Relaxed surfaces of Nb5C2 (C2/c)

Miller indices refer to the conventional cell with roughly a = 13.9 Å, b = 5.5 Å, c = 5.8 Å, beta = 107.3°. A slab's termination, or an adsorbate's site, needn't be the most stable one. Unless it was free, the lattice is the bulk crystal's, which may come from another functional.

A (001) slab (8 C and 20 Nb atoms), relaxed in r2SCAN:
28
Lattice="5.4775 0 0 2.7387 6.9422 0 0 0 24.79" pbc="T T F"
Nb 2.145 2.436 7.726
C 4.071 3.363 7.929
Nb 3.12 5.308 7.894
C 6.808 6.257 8.447
Nb 4.804 1.392 8.472
Nb 5.901 4.289 8.808
Nb 2.227 0.137 9.223
Nb 3.17 3.338 10.054
Nb 7.715 6.141 10.544
C 6.804 4.185 10.831
Nb 6.054 2.129 10.95
C 1.408 0.132 11.241
Nb 4.943 5.088 11.575
Nb 3.304 1.073 11.922
Nb 2.173 4.107 12.868
Nb 0.534 0.092 13.215
C 4.069 5.048 13.549
Nb 4.901 3.052 13.84
C 4.151 0.995 13.959
Nb 5.978 5.982 14.246
Nb 2.307 1.843 14.736
Nb 3.251 5.043 15.567
Nb 5.054 0.892 15.982
Nb 6.151 3.789 16.318
C 6.885 5.866 16.343
C 1.406 1.817 16.861
Nb 5.096 6.815 16.896
Nb 3.333 2.745 17.064

A (100) slab (8 C and 20 Nb atoms), relaxed in r2SCAN with the first 12 atoms held:
28
Lattice="5.4775 0 0 0 5.7152 0 0 0 26.6674" pbc="T T F"
Nb 2.224 0.723 11.354
Nb 3.254 3.581 11.354
C 1.36 2.597 12.02
C 4.117 5.455 12.02
Nb 4.951 1.652 12.66
Nb 0.526 4.51 12.66
Nb 2.176 2.189 14.008
Nb 3.301 5.046 14.008
Nb 4.951 2.726 15.356
Nb 0.526 5.583 15.356
C 1.36 1.781 15.995
C 4.117 4.638 15.995
Nb 0.418 1.361 7.582
Nb 5.06 4.218 7.582
Nb 3.315 1.956 8.708
Nb 2.162 4.813 8.708
C 1.399 1.009 9.378
C 4.078 3.867 9.378
Nb 4.951 0.038 10.051
Nb 0.527 2.896 10.051
Nb 3.238 0.825 16.624
Nb 2.239 3.682 16.624
Nb 0.533 1.493 17.988
Nb 4.945 4.351 17.988
C 4.172 0.515 18.727
C 1.306 3.373 18.727
Nb 3.171 2.382 19.083
Nb 2.307 5.24 19.083

A (11-1) slab (12 C and 30 Nb atoms), relaxed in r2SCAN with the first 16 atoms held:
42
Lattice="7.4629 0 0 3.6164 7.0418 0 0 0 26.3946" pbc="T T F"
Nb 9.642 6.458 11.12
Nb 7.319 4.765 11.332
Nb 4.268 4.514 11.647
Nb 1.815 2.607 12.167
C 3.991 2.455 12.316
C 5.793 5.965 12.302
Nb 6.138 2.251 12.562
Nb 3.739 0.392 12.934
C 5.885 0.188 13.18
C 7.7 3.72 13.194
Nb 0.599 0.037 13.329
Nb 9.225 5.171 13.849
Nb 6.174 4.92 14.164
Nb 3.851 3.227 14.376
Nb 8.036 2.644 15.062
Nb 5.713 0.951 15.274
Nb 5.248 1.532 7.594
Nb 2.22 1.194 7.995
C 5.595 6.151 8.25
C 3.752 2.736 8.279
Nb 3.433 6.307 8.456
Nb 7.72 6.054 8.644
Nb 5.408 4.139 8.966
C 7.57 4.02 9.136
C 5.696 0.468 9.274
Nb 2.247 3.876 9.4
Nb 7.302 1.995 9.76
Nb 4.178 1.684 10.267
Nb 5.474 6.989 10.438
Nb 2.686 0.696 15.6
Nb 3.824 5.926 16.019
C 6.02 5.673 16.224
C 4.216 2.185 16.255
Nb 8.148 5.482 16.607
Nb 5.714 3.677 16.972
Nb 2.547 3.241 17.168
C 7.848 3.476 17.262
C 9.702 6.924 17.301
Nb 7.614 1.388 17.624
Nb 4.573 1.14 18.01
Nb 5.787 6.686 18.113
Nb 3.379 5.406 18.474

A (31-1) slab (16 C and 40 Nb atoms), relaxed in r2SCAN:
56
Lattice="7.9162 0 0 0.7168 7.9918 0 0 0 27.6046" pbc="T T F"
Nb 7.964 1.486 7.562
Nb 3.926 4.94 8.062
Nb 2.724 2.162 8.505
C 4.629 3.055 8.479
C 0.765 3.15 8.472
Nb 7.387 6.387 8.655
Nb 6.631 3.795 8.86
Nb 2.334 7.497 9.048
C 3.541 0.318 9.149
C 7.493 0.311 9.143
Nb 5.452 1.237 9.346
Nb 1.523 4.753 9.755
Nb 5.034 6.48 10.006
Nb 0.338 1.983 10.448
Nb 4.085 3.715 10.682
Nb 8.061 7.284 11.087
Nb 2.905 0.985 11.28
Nb 6.926 4.522 11.596
C 0.962 5.399 11.86
C 4.886 5.361 11.864
Nb 2.889 6.284 12.102
Nb 5.74 1.711 12.222
C 3.734 2.593 12.476
C 7.666 2.653 12.473
Nb 1.717 3.531 12.661
Nb 5.689 7 13.088
Nb 0.626 0.803 13.326
Nb 4.522 4.227 13.658
Nb 8.237 5.982 13.947
Nb 3.5 1.414 14.279
Nb 7.07 3.209 14.516
Nb 3.126 6.678 14.944
C 1.109 7.616 15.128
C 5.093 7.556 15.131
Nb 6.302 0.506 15.382
Nb 1.954 3.924 15.502
C 3.881 4.81 15.744
C 7.873 4.848 15.74
Nb 5.833 5.687 16.008
Nb 1.221 1.232 16.324
Nb 4.698 2.925 16.517
Nb 0.758 6.494 16.922
Nb 3.788 0.234 17.156
Nb 7.725 3.729 17.599
Nb 3.32 5.456 17.849
Nb 6.591 0.98 18.259
C 0.585 1.899 18.456
C 4.549 1.906 18.462
Nb 2.509 2.712 18.556
Nb 6.129 6.414 18.744
Nb 5.372 3.822 18.95
Nb 1.402 0.055 19.1
C 4.078 7.058 19.132
C 8.13 7.153 19.126
Nb 0.917 5.269 19.543
Nb 4.079 0.731 20.042
